Relaxed structures: amorphous Zr73Y27 oxynitride with 8% N

A learned potential made each cell by melting and quenching, and DFT then relaxed it at 0 K.

A cell of the glass, with its volume free (N5O58Y9Zr26), relaxed in r2SCAN+rVV10:
98
Lattice="10.8828 0 0 0 10.8828 0 0 0 10.8828" pbc="T T T"
O 10.353 7.035 0.072
N 7.815 0.976 0.238
Y 2.815 3.801 0.245
O 2.173 6.056 0.333
Zr 6.479 10.211 0.375
N 0.055 4.317 0.58
O 7.391 3.861 0.664
Zr 3.32 7.788 0.734
O 4.547 9.481 0.739
Zr 5.858 5.311 0.761
Zr 8.597 7.634 1.05
Y 0.545 9.903 1.304
O 10.329 1.301 1.384
O 6.882 8.557 1.642
O 2.436 0.178 1.733
O 4.46 4.277 1.703
Zr 0.546 6.249 1.721
O 2.104 2.79 1.99
Zr 0.115 3.108 2.241
O 9.306 6.008 2.172
O 4.432 6.966 2.233
N 1.677 8.007 2.19
O 9.604 8.949 2.268
O 6.227 0.304 2.36
Y 8.196 1.342 2.576
O 6.732 5.971 2.573
O 9.057 3.299 3.113
Zr 2.533 1.388 3.38
O 0.731 4.942 3.394
Zr 5.956 7.839 3.37
Y 4.376 5.25 3.65
Zr 8.25 5.028 3.754
O 4.351 9.135 3.843
O 9.29 0.188 4.12
O 0.879 2.33 4.12
O 1.493 10.571 4.12
Zr 2.04 8.552 4.196
O 7.085 9.312 4.236
Zr 9.124 9.057 4.311
Zr 5.586 10.715 4.259
O 3.413 3.462 4.449
O 6.333 4.318 4.481
O 4.12 1.13 4.614
O 2.63 6.527 4.699
O 8.289 7.022 4.653
O 0.067 8.168 4.824
O 6.792 1.538 4.93
O 5.338 6.825 5.102
Zr 1.657 4.345 5.215
Y 0.075 0.815 5.534
Zr 5.266 2.785 5.55
O 8.905 4.843 5.878
O 2.739 8.786 6.243
O 9.23 2.021 6.401
Y 6.911 5.888 6.379
Y 10.004 6.865 6.443
O 9.028 9.664 6.406
O 5.922 10.5 6.419
O 0.913 2.847 6.507
O 3.393 4.97 6.485
Zr 3.687 6.984 6.526
Zr 7.893 0.57 6.653
O 0.621 5.333 6.704
O 6.09 3.999 7.042
O 0.956 10.864 7.328
N 4.157 2.229 7.381
Zr 10.061 3.599 7.409
O 5.343 6.513 7.819
O 8.019 7.44 7.826
Zr 5.082 0.355 8.072
O 6.755 1.499 8.143
Zr 4.338 4.163 8.148
N 0.09 8.055 8.139
Zr 1.82 9.171 8.1
Y 1.989 1.817 8.222
O 2.764 7.274 8.354
O 8.885 0.25 8.472
Zr 9.346 9.165 8.634
O 9.872 5.253 8.711
O 3.208 10.714 8.678
O 10.854 2.387 8.918
O 2.439 4.208 8.959
Y 1.061 6.075 9.144
Zr 6.442 7.577 9.218
O 5.844 9.482 9.163
O 8.546 3.133 9.345
O 5.16 3.922 10.042
Zr 9.722 1.195 10.129
Zr 6.761 2.424 10.091
O 10.473 10.199 10.211
O 5.211 0.901 10.293
O 8.025 8.856 10.277
O 2.459 1.794 10.354
Zr 9.132 4.76 10.545
O 4.984 6.818 10.524
O 2.12 9.208 10.504
O 7.584 6.274 10.56
Zr 3.32 0.053 10.793

A cell of the glass, with its volume free (N5O58Y9Zr26), relaxed in r2SCAN+rVV10:
98
Lattice="10.9827 0 0 0 10.9827 0 0 0 10.9827" pbc="T T T"
O 0.533 6.903 0.066
O 10.449 9.489 0.163
O 0.09 4.183 0.305
O 8.604 5.864 0.293
Zr 6.504 9.75 0.598
O 5.452 0.604 0.921
O 2.676 1.027 0.942
Zr 6.872 1.993 0.863
O 3.809 6.659 0.899
Zr 5.244 5.194 1.029
Y 9.929 0.406 1.103
Zr 9.302 4.177 1.089
Y 9.341 7.852 1.159
Zr 1.862 3.309 1.36
Zr 1.841 6.978 1.604
O 3.892 3.869 1.664
O 0.34 2.109 1.946
O 8.698 2.175 1.896
O 8.264 9.809 1.953
Zr 3.751 10.692 1.968
O 5.342 9.194 2.128
O 2.607 8.868 2.198
O 1.394 5.128 2.379
O 0.164 7.818 2.522
O 6.054 6.017 2.624
O 6.486 2.956 2.66
O 9.117 4.711 3.062
O 8.484 7.451 3.316
N 10.55 10.743 3.363
O 2.199 0.017 3.452
O 4.537 0.724 3.472
Y 4.592 7.677 3.505
Y 4.603 2.893 3.734
O 2.273 2.969 3.669
Zr 1.046 9.279 3.751
Zr 0.646 1.53 3.883
Zr 8.264 2.548 3.92
O 2.379 6.911 3.879
Zr 8.712 9.827 3.93
Y 10.386 6.424 4.065
O 7.843 0.662 4.282
Zr 7.37 5.979 4.312
Zr 2.179 4.948 4.512
O 4.261 4.879 4.588
O 4.81 9.42 4.931
O 10.082 2.332 4.978
O 10.395 8.588 5.007
Zr 3.504 0.05 5.14
O 7.617 4.008 5.197
O 0.306 4.844 5.237
N 5.973 6.997 5.33
O 2.161 9.3 5.48
O 1.533 0.944 5.681
O 7.874 9.168 5.679
O 4.443 1.82 5.794
O 9.014 6.333 5.822
Zr 4.586 5.822 6.472
Y 9.58 4.24 6.582
O 2.617 5.246 6.555
Zr 5.951 8.895 6.593
Zr 9.324 8.255 6.811
Zr 0.218 0.844 7.159
O 3.986 10.498 7.176
Zr 2.598 8.884 7.394
Zr 5.239 1.23 7.525
N 4.333 7.688 7.635
O 0.732 7.851 7.565
N 5.028 4.336 7.718
O 6.571 10.641 7.672
O 9.736 2.204 7.802
O 7.426 7.887 7.804
N 9.857 10.178 7.762
O 1.334 2.196 8.11
O 6.902 2.201 8.233
O 1.499 10.507 8.249
Y 2.866 3.826 8.312
O 8.116 5.068 8.326
O 0.107 4.682 8.403
Y 8.31 0.627 8.702
O 4.088 1.902 8.948
Zr 6.546 4.028 8.931
O 9.794 7.554 9.008
Zr 0.869 6.422 9.119
Zr 0.039 9.368 9.266
O 2.729 5.733 9.438
Zr 7.869 6.834 9.435
O 2.254 8.377 9.525
Zr 10.817 2.945 9.574
Y 2.399 0.92 9.807
Zr 4.139 7.436 9.756
O 10.926 0.885 10.025
O 5.872 6.088 10.064
O 1.95 3.037 10.319
O 8.834 2.96 10.421
O 4.952 9.135 10.366
O 7.821 0.378 10.838
O 7.67 8.344 10.754
O 6.127 3.609 10.928

A cell of the glass, with its volume free (N5O61Y11Zr26), relaxed in r2SCAN+rVV10:
103
Lattice="11.0787 0 0 0 11.0787 0 0 0 11.0787" pbc="T T T"
Y 5.893 10.198 0.117
O 5.406 1.264 0.446
O 10.538 4.459 0.4
Zr 6.96 6.481 0.448
O 1.596 1.91 0.622
O 9.207 1.94 0.692
Zr 10.413 8.586 0.754
O 3.776 9.533 0.979
Y 1.976 10.7 1.04
Y 3.862 4.725 1.198
N 0.211 6.763 1.244
O 7.976 4.638 1.303
O 8.693 7.431 1.431
O 6.25 8.263 1.376
O 3.354 7.013 1.851
Zr 9.936 5.482 2.047
O 5.756 5.792 2.021
O 9.388 10.184 2.1
O 6.646 10.759 2.248
N 0.863 9.066 2.263
Zr 5.161 1.298 2.441
O 3.196 1.005 2.526
O 5.138 3.303 2.53
Zr 9.434 1.462 2.584
O 2.337 4.198 2.637
Zr 7.703 9.081 2.6
Zr 1.507 2.357 2.652
O 0.314 0.623 2.801
Zr 1.442 7.156 2.903
O 10.487 3.175 2.99
O 7.696 2.406 3.191
Zr 6.797 4.362 3.165
Zr 4.709 7.366 3.451
O 8.435 5.504 3.733
O 0.136 5.683 3.701
Zr 10.799 9.878 3.732
O 9.229 8.477 4.134
O 6.478 8.587 4.189
O 3.032 6.505 4.268
O 5.689 0.881 4.439
O 9.325 0.704 4.571
O 1.831 2.312 4.647
O 5.735 5.869 4.566
O 0.969 8.071 4.757
O 4.051 8.761 4.782
Y 2.394 4.526 4.917
Y 9.903 4.32 4.966
Zr 7.493 1.612 5.219
Y 7.621 7.026 5.315
O 6.922 3.638 5.374
Zr 5.547 10.16 5.476
O 4.023 3.21 5.824
O 10.973 10.023 5.825
Zr 10.472 7.85 6.071
O 0.648 4.423 6.191
O 9.398 6.05 6.237
Zr 2.829 1.645 6.306
N 7.245 0.014 6.376
Zr 5.41 4.641 6.386
Y 2.661 7.734 6.389
O 3.898 11.04 6.374
O 9.491 2.61 6.481
Zr 10.313 0.633 6.599
O 3.573 5.578 6.714
O 8.614 8.367 6.996
O 6.596 6.293 7.202
N 0.963 1.542 7.285
O 5.487 9.006 7.262
N 0.483 7.546 7.692
Zr 11.024 3.418 7.769
O 2.326 9.438 7.791
Y 7.607 9.936 8.245
O 3.607 1.696 8.327
O 5.278 4.15 8.334
O 9.869 10.723 8.326
Y 8.752 6.614 8.457
Zr 3.879 10.606 8.47
Zr 5.506 7.431 8.576
O 3.473 7.039 8.672
O 1.68 4.054 8.791
O 9.991 4.793 8.917
Zr 0.63 9.236 8.892
O 5.763 0.121 9.046
Zr 3.477 4.974 8.97
O 7.955 2.251 9.511
Y 5.646 2.237 9.561
O 10.833 2.241 9.568
O 7.163 7.928 9.586
O 4.608 9.019 9.73
Zr 1.978 2.076 9.765
O 2.407 0.047 9.874
O 10.119 7.809 9.916
O 7.694 5.338 9.973
Zr 9.515 0.651 10.23
Y 0.501 6.001 10.191
O 3.732 3.387 10.418
O 8.036 10.448 10.441
Zr 8.902 3.757 10.498
O 5.106 6.33 10.502
O 1.551 8.377 10.486
O 2.583 5.764 10.726
O 10.977 10.389 10.806
Zr 3.433 7.814 10.947

A cell of the glass, with its volume free (N5O58Y9Zr26), relaxed in r2SCAN+rVV10:
98
Lattice="10.9957 0 0 0 10.9957 0 0 0 10.9957" pbc="T T T"
Zr 7.702 1.011 0.111
Zr 0.253 10.948 0.11
O 4.905 4.167 0.158
N 9.691 1.574 0.449
Zr 10.832 3.324 0.434
O 1.941 9.994 0.439
Zr 8.598 5.785 0.5
N 5.55 1.423 0.643
O 7.956 9.914 0.617
O 4.873 7.033 0.768
Y 5.926 8.969 0.883
Y 3.401 0.492 1.147
O 1.413 1.68 1.12
Zr 3.396 5.282 1.073
N 9.697 7.376 1.166
O 1.441 4.566 1.295
O 2.216 7.045 1.311
O 6.958 5.079 1.496
Zr 5.837 3.184 1.761
O 9.792 4.819 1.824
O 4.115 9.555 1.849
Zr 0.375 6.471 1.997
O 10.487 10.296 1.977
O 7.597 2.259 2.295
O 3.695 3.485 2.307
Zr 9.066 8.94 2.324
O 7.106 8.396 2.7
Y 9.654 1.199 2.755
O 10.889 2.986 2.91
Zr 1.871 2.722 2.959
O 4.122 5.925 2.976
O 0.821 8.066 3.235
Y 3.147 8.111 3.184
Y 6.386 6.435 3.255
O 7.927 10.928 3.381
O 2.969 1.143 3.583
O 0.263 5.642 3.804
O 5.699 3.256 3.869
Zr 9.652 4.405 4.019
O 5.173 8.312 4.249
O 8.272 5.814 4.253
O 0.024 0.489 4.355
Zr 7.023 1.709 4.462
Zr 4.074 4.487 4.487
N 9.179 8.703 4.477
O 2.112 4.05 4.552
O 5.596 0.23 4.657
O 9.033 2.467 4.681
Zr 0.201 9.44 4.695
O 2.385 9.567 4.733
Zr 7.074 9.555 4.667
Zr 3.599 0.031 5.246
O 5.684 5.733 5.235
O 3.102 6.633 5.436
Zr 1.165 5.931 5.63
O 7.95 0.238 6.004
O 10.211 5.075 5.959
Zr 10.164 1.224 6.119
Zr 8.946 7.109 6.113
Zr 4.892 7.6 6.146
O 0.226 7.689 6.107
O 7.048 8.017 6.093
O 6.782 2.69 6.284
O 4.161 4.091 6.457
O 4.56 9.536 6.615
O 10.765 10.357 6.559
O 0.603 2.416 6.864
Zr 6.337 4.553 6.859
O 2.816 0.594 6.999
O 8.023 5.527 7.277
O 1.398 5.252 7.536
O 9.13 2.252 7.613
Zr 7.381 1.159 7.801
O 4.94 6.442 7.829
Y 10.214 4.075 8.041
O 9.273 8.071 7.974
Zr 3.307 4.992 8.11
Y 0.43 9.117 8.127
N 5.408 0.959 8.174
Zr 1.762 1.782 8.447
Zr 4.093 10.415 8.456
O 2.502 8.895 8.632
O 5.622 4.169 8.692
O 3.191 3.213 8.93
O 0.651 0.266 9.105
O 7.981 10.725 9.198
O 0.573 3.077 9.58
Zr 5.009 2.311 9.655
O 7.216 2.278 9.663
Zr 8.584 8.873 9.704
O 3.328 0.86 9.84
Y 5.651 6.012 9.949
O 4.923 9.262 9.931
O 3.307 5.961 9.972
O 9.607 4.674 10.186
O 10.456 9.236 10.151
O 7.432 7.272 10.396
Y 3.036 8.248 10.629

A cell of the glass, with its volume free (N6O60Y10Zr27), relaxed in r2SCAN+rVV10:
103
Lattice="11.2266 0 0 0 11.2266 0 0 0 11.2266" pbc="T T T"
O 0.803 6.514 0.035
Y 7.076 6.82 0.11
Zr 7.743 3.467 0.167
O 10.319 8.834 0.179
Zr 8.497 10.354 0.524
Zr 4.472 4.488 0.64
O 3.465 8.353 1.123
Zr 2.11 9.975 1.076
O 3.748 2.696 1.279
O 0.806 3.893 1.309
N 6.5 4.792 1.259
O 7.207 0.189 1.553
O 3.364 5.786 1.65
O 8.504 6.868 1.943
Zr 10.569 7.791 1.979
N 8.305 2.928 2.128
O 3.344 0.007 2.185
O 6.178 8.375 2.201
O 9.18 9.559 2.227
N 0.737 9.401 2.431
Y 10.539 2.91 2.527
Zr 4.451 7.299 2.752
Zr 7.649 4.877 3.043
O 0.677 6.645 2.953
Y 5.353 10.378 3.022
Zr 3.543 1.839 3.143
Y 1.863 4.859 3.085
O 5.505 1.374 3.346
Zr 7.548 1.372 3.263
O 9.85 4.768 3.378
Zr 7.848 8.243 3.487
O 10.003 1.066 3.607
O 1.507 2.548 3.708
O 5.837 6.078 3.685
Zr 10.485 10.283 3.815
O 7.504 10.386 3.844
N 3.889 8.848 3.928
O 3.725 3.752 3.99
O 9.888 8.225 3.987
O 3.232 6.281 4.276
Y 1.683 8.088 4.308
O 6.715 3.746 4.477
O 8.207 6.348 4.632
Zr 4.753 5.049 5.137
O 0.725 9.749 5.181
O 7.932 1.432 5.341
Zr 10.117 5.482 5.254
O 6.624 8.429 5.253
O 3.477 1.522 5.434
O 0.889 4.705 5.366
O 5.318 10.687 5.486
Zr 2.07 2.996 5.739
O 9.503 3.442 5.703
N 9.738 10.621 5.765
O 0.019 7.098 5.914
Zr 4.523 8.782 5.864
Zr 10.108 1.423 5.959
Y 7.519 10.503 6.027
Zr 7.513 3.244 6.355
O 5.018 6.83 6.43
Zr 7.2 6.82 6.442
O 2.615 8.132 6.458
O 0.704 1.944 6.614
O 3.294 4.502 6.714
Zr 10.746 9.087 6.75
O 6.207 4.8 6.798
O 8.615 8.371 6.884
Zr 4.514 0.746 6.996
O 8.844 5.567 6.991
Y 1.642 6.115 7.172
O 6.309 1.707 7.319
O 4.11 9.991 7.632
O 9.516 1.106 7.866
O 0.989 10.424 7.87
O 0.708 7.883 8.164
O 8.23 3.231 8.322
Zr 2.403 9.128 8.332
O 7.216 10.576 8.319
O 6.659 7.299 8.425
O 3.552 1.414 8.556
Y 4.965 5.736 8.552
O 3.16 7.022 8.84
Zr 8.039 8.79 8.84
Zr 7.728 1.277 8.936
O 11.188 5.442 8.88
O 9.991 9.428 8.86
Zr 9.069 5.011 8.974
Y 11.127 0.494 9.314
O 0.798 2.513 9.796
O 9.03 6.993 9.769
Zr 10.966 7.696 9.896
O 7.242 5.041 9.953
Y 2.806 1.976 10.444
O 6.667 2.112 10.44
N 2.934 4.503 10.371
O 1.899 8.79 10.367
O 9.134 0.581 10.476
Zr 0.725 4.36 10.578
O 9.667 4.047 10.755
O 4.929 6.393 10.78
O 7.392 9.022 10.8
Zr 2.877 6.949 10.912
O 1.561 0.201 10.993

A cell of the glass, with its volume free (N5O58Y9Zr26), relaxed in r2SCAN+rVV10:
98
Lattice="10.9727 0 0 0 10.9727 0 0 0 10.9727" pbc="T T T"
O 10.844 0.968 0.143
Y 1.896 4.736 0.191
O 10.656 9.103 0.169
Zr 3.847 9.627 0.304
O 2.128 10.833 0.513
O 8.956 4.235 0.552
O 6.22 3.054 0.897
O 7.726 6.967 1.023
O 8.656 1.747 1.143
O 5.108 5.732 1.119
Zr 0.689 7.718 1.213
O 0.715 3.14 1.288
O 5.365 8.496 1.309
O 8.026 9.689 1.3
N 4.947 0.119 1.379
O 2.574 8.431 1.568
O 0.222 5.869 1.721
Zr 1.14 1.191 1.868
Zr 7.987 3.407 2.068
O 2.719 5.23 2.2
Zr 8.684 0.187 2.46
Y 4.088 7.196 2.549
Zr 7.652 8.028 2.687
O 10.574 0.439 2.931
Zr 0.786 4.481 3.14
O 2.387 0.093 3.182
O 0.331 8.427 3.245
Zr 4.452 0.024 3.322
O 9.658 3.746 3.31
Y 4.419 4.188 3.313
O 6.671 4.021 3.707
O 8.065 1.632 3.812
O 1.032 2.36 3.761
O 6.074 7.633 3.791
O 8.825 6.803 3.864
O 8.416 9.619 3.864
O 4.204 1.982 3.959
O 3.863 9.056 4.052
Zr 1.868 9.365 4.301
O 2.516 4.134 4.397
O 4.057 6.211 4.531
O 6.032 10.953 4.583
Zr 10.085 2.13 4.652
N 0.395 5.453 4.927
Zr 10.52 7.273 4.879
Y 8.132 5.031 5.195
Y 6.156 2.234 5.252
O 1.791 7.657 5.362
Zr 2.55 2.394 5.497
Zr 7.669 10.342 5.618
Zr 5.147 7.702 5.657
O 9.519 0.41 5.764
Zr 2.395 5.699 5.777
O 9.472 3.475 5.936
O 4.486 3.711 5.863
O 1.888 10.557 5.955
O 0.575 1.954 6.266
O 6.42 6.176 6.332
O 10.57 8.948 6.285
O 7.054 8.672 6.428
O 9.493 6.421 6.725
N 7.025 3.67 6.813
O 7.081 0.898 6.861
O 4.361 9.136 6.858
Zr 0.121 0.034 6.958
O 3.611 1.401 6.998
O 2.116 3.858 6.975
O 3.93 6.447 7.119
Y 10.875 4.18 7.426
Zr 5.401 4.667 7.398
O 1.176 6.235 7.715
Zr 3.273 10.453 7.751
Y 7.664 7.163 7.948
Zr 10.951 7.872 7.975
Zr 7.426 2.241 8.281
O 1.52 0.753 8.532
N 1.739 9.004 8.612
O 10.085 10.486 8.665
Y 2.749 2.632 8.827
O 9.283 2.862 8.809
Zr 2.881 7.034 8.883
O 5.549 3.028 8.956
O 9.392 7.829 9.11
O 6.194 5.763 9.291
O 3.45 5.065 9.435
O 0.752 3.612 9.539
O 6.891 8.542 9.504
O 4.168 10.971 9.616
O 7.115 0.832 9.847
O 4.204 8.009 10.017
Zr 0.775 10.455 10.015
Y 8.5 9.78 10.134
O 1.542 6.819 10.485
Zr 5.083 4.311 10.65
Zr 10.086 2.848 10.697
Zr 5.351 1.371 10.826
Zr 6.145 7.267 10.843
N 3.653 2.847 10.938
